Relaxed surfaces of Zr5Sn3S (P63/mcm)

Miller indices refer to the conventional cell with roughly a = 8.6 Å, c = 6.0 Å. A slab's termination, or an adsorbate's site, needn't be the most stable one. Unless it was free, the lattice is the bulk crystal's, which may come from another functional.

A (11-22) slab with CO added as an adsorbate (1 C, 1 O, 8 S, 24 Sn and 40 Zr atoms), relaxed in RPBE with the first 36 atoms held:
74
Lattice="10.5365 0 0 0 14.9453 0 0 0 23.9136" pbc="T T F"
Sn 7.284 0 6.311
S 3.677 0 6.525
Sn 6.364 4.539 6.615
Sn 6.364 10.406 6.615
S 8.755 7.473 6.688
Zr 1.929 1.82 6.829
Zr 1.929 13.125 6.829
Sn 0.47 4.461 7.007
Zr 3.428 4.918 7.043
Zr 3.428 10.027 7.043
Sn 0.47 10.484 7.007
Zr 8.546 2.567 7.077
Zr 8.546 12.378 7.077
Zr 0.734 7.473 7.256
Zr 6.309 7.473 7.277
Sn 10.225 0 7.44
Zr 5.228 1.896 7.692
Zr 5.228 13.049 7.692
Sn 3.572 7.473 8.541
Zr 8.684 5.597 8.66
Zr 8.684 9.348 8.66
Zr 2.554 0 9.322
Sn 2.985 3.002 9.321
Sn 2.985 11.943 9.321
S 5.158 0 9.445
Zr 10.491 2.479 9.379
Zr 10.491 12.466 9.379
Zr 7.866 0 9.451
Zr 5.219 5.042 9.478
S 10.356 7.473 9.523
Zr 5.219 9.903 9.478
Sn 7.496 3.021 9.809
Sn 7.496 11.924 9.809
Zr 1.683 5.632 10.07
Zr 1.683 9.313 10.07
Sn 6.862 7.473 10.301
Sn 0.036 0 11.134
Zr 5.261 1.855 11.359
Zr 5.26 13.09 11.359
Sn 9.905 4.461 11.594
Sn 9.905 10.484 11.595
S 7.074 0 11.922
Zr 1.631 2.46 11.958
Zr 6.927 5.02 12.02
S 1.742 7.472 11.954
Zr 9.559 7.473 11.96
Zr 6.927 9.925 12.02
Zr 1.63 12.485 11.958
Zr 4.341 7.472 12.121
Sn 3.902 4.416 12.176
Sn 3.902 10.529 12.177
Sn 3.201 0.001 12.402
Zr 8.719 1.877 12.743
Zr 8.718 13.069 12.742
Zr 1.637 5.622 13.726
Zr 1.637 9.322 13.726
Sn 7.193 7.472 13.992
Zr 5.844 0 14.185
Zr 0.762 14.942 14.245
Zr 8.835 4.882 14.336
Zr 8.833 10.062 14.337
Sn 6.364 3.03 14.362
Sn 6.362 11.915 14.363
Zr 3.437 2.184 14.469
Zr 3.433 12.762 14.468
Zr 4.962 5.676 14.608
Zr 4.962 9.268 14.608
S 8.755 0.001 14.655
Sn 0.49 2.984 14.773
Sn 0.487 11.958 14.771
S 3.194 7.472 14.922
C 3.961 -0.001 15.137
Sn 10.11 7.472 15.106
O 2.644 14.934 15.481

A (11-22) slab with CO added as an adsorbate (1 C, 1 O, 8 S, 24 Sn and 40 Zr atoms), relaxed in RPBE with the first 36 atoms held:
74
Lattice="10.5365 0 0 0 14.9453 0 0 0 23.9136" pbc="T T F"
Sn 7.284 0 6.311
S 3.677 0 6.525
Sn 6.364 4.539 6.615
Sn 6.364 10.406 6.615
S 8.755 7.473 6.688
Zr 1.929 1.82 6.829
Zr 1.929 13.125 6.829
Sn 0.47 4.461 7.007
Zr 3.428 4.918 7.043
Zr 3.428 10.027 7.043
Sn 0.47 10.484 7.007
Zr 8.546 2.567 7.077
Zr 8.546 12.378 7.077
Zr 0.734 7.473 7.256
Zr 6.309 7.473 7.277
Sn 10.225 0 7.44
Zr 5.228 1.896 7.692
Zr 5.228 13.049 7.692
Sn 3.572 7.473 8.541
Zr 8.684 5.597 8.66
Zr 8.684 9.348 8.66
Zr 2.554 0 9.322
Sn 2.985 3.002 9.321
Sn 2.985 11.943 9.321
S 5.158 0 9.445
Zr 10.491 2.479 9.379
Zr 10.491 12.466 9.379
Zr 7.866 0 9.451
Zr 5.219 5.042 9.478
S 10.356 7.473 9.523
Zr 5.219 9.903 9.478
Sn 7.496 3.021 9.809
Sn 7.496 11.924 9.809
Zr 1.683 5.632 10.07
Zr 1.683 9.313 10.07
Sn 6.862 7.473 10.301
Sn 0.03 0.003 11.131
Zr 5.243 1.846 11.352
Zr 5.23 13.087 11.397
Sn 9.907 4.459 11.601
Sn 9.905 10.48 11.584
Zr 1.638 2.466 11.933
Zr 1.621 12.465 11.932
Zr 6.928 5.026 12.02
S 1.735 7.483 11.959
Zr 9.561 7.466 11.962
Zr 6.939 9.916 12.012
S 7.029 14.943 11.971
Zr 4.338 7.467 12.112
Sn 3.906 10.49 12.134
Sn 3.904 4.436 12.163
Sn 3.191 14.933 12.531
Zr 8.731 1.865 12.746
Zr 8.742 13.078 12.747
Zr 1.632 5.627 13.716
Zr 1.659 9.347 13.737
Sn 7.205 7.493 13.997
Zr 0.716 0.029 14.216
Zr 5.892 0.014 14.257
Sn 6.391 3.031 14.35
Zr 8.841 4.899 14.341
Zr 8.902 10.075 14.327
Sn 6.455 11.883 14.347
Zr 3.497 12.585 14.403
Zr 3.437 2.234 14.465
Zr 4.984 5.671 14.602
Zr 4.961 9.305 14.603
S 8.722 14.936 14.68
Sn 0.5 2.975 14.764
Sn 0.565 12.015 14.805
S 3.22 7.472 14.901
Sn 10.13 7.478 15.111
C 3.765 0.297 15.254
O 4.339 14.137 15.749

A (11-22) slab (8 S, 24 Sn and 40 Zr atoms), relaxed in RPBE with the first 36 atoms held:
72
Lattice="10.5365 0 0 0 14.9453 0 0 0 23.9136" pbc="T T F"
Sn 7.284 0 6.311
S 3.677 0 6.525
Sn 6.364 4.539 6.615
Sn 6.364 10.406 6.615
S 8.755 7.473 6.688
Zr 1.929 1.82 6.829
Zr 1.929 13.125 6.829
Sn 0.47 4.461 7.007
Zr 3.428 4.918 7.043
Zr 3.428 10.027 7.043
Sn 0.47 10.484 7.007
Zr 8.546 2.567 7.077
Zr 8.546 12.378 7.077
Zr 0.734 7.473 7.256
Zr 6.309 7.473 7.277
Sn 10.225 0 7.44
Zr 5.228 1.896 7.692
Zr 5.228 13.049 7.692
Sn 3.572 7.473 8.541
Zr 8.684 5.597 8.66
Zr 8.684 9.348 8.66
Zr 2.554 0 9.322
Sn 2.985 3.002 9.321
Sn 2.985 11.943 9.321
S 5.158 0 9.445
Zr 10.491 2.479 9.379
Zr 10.491 12.466 9.379
Zr 7.866 0 9.451
Zr 5.219 5.042 9.478
S 10.356 7.473 9.523
Zr 5.219 9.903 9.478
Sn 7.496 3.021 9.809
Sn 7.496 11.924 9.809
Zr 1.683 5.632 10.07
Zr 1.683 9.313 10.07
Sn 6.862 7.473 10.301
Sn 0.015 0 11.115
Zr 5.194 1.841 11.345
Zr 5.194 13.105 11.345
Sn 9.919 4.45 11.604
Sn 9.919 10.496 11.605
S 7.058 0 11.893
Zr 1.657 2.428 11.936
Zr 1.658 12.518 11.936
Zr 6.923 4.993 12.036
S 1.72 7.473 11.97
Zr 9.549 7.473 11.965
Zr 6.924 9.952 12.036
Sn 3.892 4.47 12.093
Zr 4.323 7.473 12.091
Sn 3.892 10.475 12.093
Zr 8.729 1.876 12.758
Zr 8.729 13.069 12.757
Sn 3.307 0 12.878
Zr 1.651 5.575 13.723
Zr 1.651 9.37 13.723
Sn 7.191 7.473 13.978
Zr 0.569 0.001 14.138
Zr 6.145 0 14.159
Zr 8.87 4.905 14.336
Zr 8.87 10.04 14.336
Zr 3.45 2.554 14.372
Sn 6.407 3.015 14.407
Sn 6.408 11.931 14.407
Zr 3.451 12.391 14.372
Zr 4.947 5.657 14.585
Zr 4.947 9.289 14.584
S 8.66 0 14.728
Sn 0.514 2.933 14.798
Sn 0.514 12.013 14.797
S 3.2 7.473 14.892
Sn 10.136 7.473 15.104
